Relaxed structures from a DFT study of a free-standing (001) film of 8 cation layers cut from polar orthorhombic (Pca21) ZrO2; polar axis c, with 2 H2O taken up on each face per 27 Å² cell, faces named by its polarization as cut

They can include metastable forms, forms that only their symmetry keeps from distorting, and reference structures, such as a clean host or a free molecule. Many lattices were held, and may come from another functional. Learned potentials proposed many of the starting structures, and made any amorphous part.

A film (8 H, 36 O and 16 Zr atoms), relaxed in r2SCAN+rVV10:
60
Lattice="5.0622 0 0 0 5.2732 0 0 0 35.9" pbc="T T F"
H 2.49 1.416 7
H 2.573 4.053 7
H 4.06 0.196 7.739
H 1.002 2.833 7.738
O 4.733 0.892 7.947
O 2.215 1.768 7.851
O 0.328 3.528 7.946
O 2.847 4.405 7.851
Zr 3.836 2.628 9.06
Zr 1.226 5.264 9.06
O 2.591 1.044 10.28
O 0.067 1.599 10.34
O 2.471 3.68 10.28
O 4.996 4.236 10.34
Zr 3.782 0.02 11.602
Zr 1.281 2.656 11.603
O 5.049 1.036 12.884
O 2.529 1.601 12.858
O 0.013 3.673 12.884
O 2.533 4.238 12.858
Zr 3.809 2.623 14.138
Zr 1.253 5.26 14.138
O 2.533 1.015 15.401
O 0 1.587 15.416
O 2.529 3.651 15.401
O 0 4.223 15.416
Zr 1.274 2.619 16.68
Zr 3.788 5.255 16.68
O 2.534 1.572 17.943
O 2.529 4.209 17.943
O 5.06 1.002 17.955
O 0.002 3.639 17.955
Zr 3.804 2.595 19.219
Zr 1.257 5.231 19.219
O 2.531 0.989 20.482
O 5.06 1.562 20.497
O 2.531 3.626 20.482
O 0.002 4.198 20.498
Zr 1.276 2.592 21.761
Zr 3.786 5.228 21.761
O 0.002 0.978 23.042
O 2.544 1.544 23.014
O 5.06 3.615 23.042
O 2.518 4.181 23.015
Zr 3.811 2.558 24.297
Zr 1.251 5.195 24.297
O 2.466 0.98 25.559
O 5.003 1.538 25.62
O 2.597 3.616 25.56
O 0.06 4.174 25.621
Zr 1.305 2.588 26.84
Zr 3.757 5.224 26.84
O 0.316 0.81 28.049
O 2.859 1.688 27.953
O 4.746 3.447 28.049
O 2.203 4.324 27.954
H 3.533 2.383 28.161
H 1.53 5.02 28.162
H 0.041 1.163 28.9
H 5.021 3.799 28.9

A film (8 H, 36 O and 16 Zr atoms), relaxed in r2SCAN+rVV10:
60
Lattice="5.0622 0 0 0 5.2732 0 0 0 36.4" pbc="T T F"
H 2.578 2.511 7.019
H 2.486 5.147 7.02
O 2.187 0.234 7.858
O 2.876 2.87 7.858
H 0.929 1.376 7.998
H 4.134 4.012 7.999
O 0.311 2.086 8.275
O 4.751 4.722 8.276
Zr 3.669 1.162 9.167
Zr 1.394 3.799 9.167
O 2.359 2.221 10.307
O 2.704 4.858 10.308
O 4.907 0.806 10.781
O 0.156 3.442 10.782
Zr 1.091 1.921 11.939
Zr 3.972 4.558 11.938
O 2.522 0.687 12.91
O 2.542 3.323 12.91
O 0.006 0.499 13.335
O 5.057 3.136 13.335
Zr 3.605 1.903 14.298
Zr 1.459 4.54 14.298
O 2.8 0.284 15.433
O 2.263 2.92 15.432
O 4.802 1.771 15.985
O 0.263 4.408 15.986
Zr 3.995 0.164 17.122
Zr 1.069 2.8 17.122
O 2.518 1.547 18.059
O 2.546 4.184 18.058
O 0.018 1.393 18.524
O 5.046 4.03 18.524
Zr 1.466 0.137 19.46
Zr 3.598 2.774 19.46
O 2.831 1.13 20.58
O 2.233 3.766 20.58
O 0.3 0.042 21.171
O 4.765 2.679 21.17
Zr 3.997 1.036 22.291
Zr 1.067 3.673 22.291
O 2.513 2.411 23.218
O 2.551 5.047 23.218
O 0.021 2.261 23.696
O 5.044 4.898 23.696
Zr 1.467 0.998 24.623
Zr 3.597 3.635 24.623
O 2.855 1.972 25.73
O 2.208 4.609 25.73
O 0.318 0.923 26.352
O 4.747 3.559 26.351
Zr 4.001 1.914 27.456
Zr 1.064 4.55 27.456
O 2.396 0.782 28.338
O 2.669 3.419 28.338
H 2.949 0.23 28.915
O 4.849 0.378 28.867
H 2.117 2.867 28.915
O 0.216 3.014 28.867
H 0.371 0.95 29.381
H 4.694 3.587 29.381

A film (8 H, 36 O and 16 Zr atoms), relaxed in r2SCAN+rVV10:
60
Lattice="5.0622 0 0 0 5.2732 0 0 0 36.4" pbc="T T F"
H 2.522 2.48 6.997
H 4.96 2.308 7.431
O 2.127 0.055 7.944
H 1.378 0.689 7.854
O 2.881 2.694 7.861
H 4.029 3.939 8.017
O 0.295 1.961 8.238
O 4.708 4.587 8.297
Zr 3.601 0.992 9.179
Zr 1.394 3.696 9.19
O 2.322 2.091 10.303
O 2.706 4.713 10.367
O 4.892 0.71 10.785
O 0.169 3.35 10.814
Zr 1.083 1.812 11.954
Zr 3.983 4.451 11.974
O 2.524 0.581 12.932
O 2.544 3.212 12.927
O 0.013 0.396 13.355
O 5.059 3.028 13.361
Zr 3.605 1.795 14.319
Zr 1.463 4.43 14.318
O 2.799 0.175 15.454
O 2.271 2.813 15.454
O 4.808 1.647 16.003
O 0.262 4.284 16.002
Zr 3.998 0.039 17.141
Zr 1.072 2.676 17.141
O 2.519 1.42 18.077
O 2.552 4.056 18.078
O 0.02 1.265 18.542
O 5.051 3.902 18.542
Zr 1.47 0.009 19.478
Zr 3.601 2.645 19.478
O 2.838 1.002 20.598
O 2.233 3.638 20.598
O 4.767 2.56 21.19
O 0.305 5.196 21.19
Zr 4.002 0.919 22.311
Zr 1.07 3.556 22.311
O 2.518 2.297 23.236
O 2.554 4.934 23.236
O 0.024 2.152 23.716
O 5.048 4.788 23.717
Zr 1.472 0.891 24.642
Zr 3.6 3.527 24.642
O 2.864 1.863 25.748
O 2.208 4.5 25.747
O 0.328 0.826 26.374
O 4.746 3.462 26.373
Zr 4.005 1.815 27.476
Zr 1.067 4.451 27.477
O 2.402 0.68 28.357
O 2.671 3.318 28.357
H 2.955 0.128 28.934
O 4.854 0.279 28.889
H 2.119 2.766 28.935
O 0.22 2.915 28.889
H 0.376 0.85 29.403
H 4.697 3.487 29.403
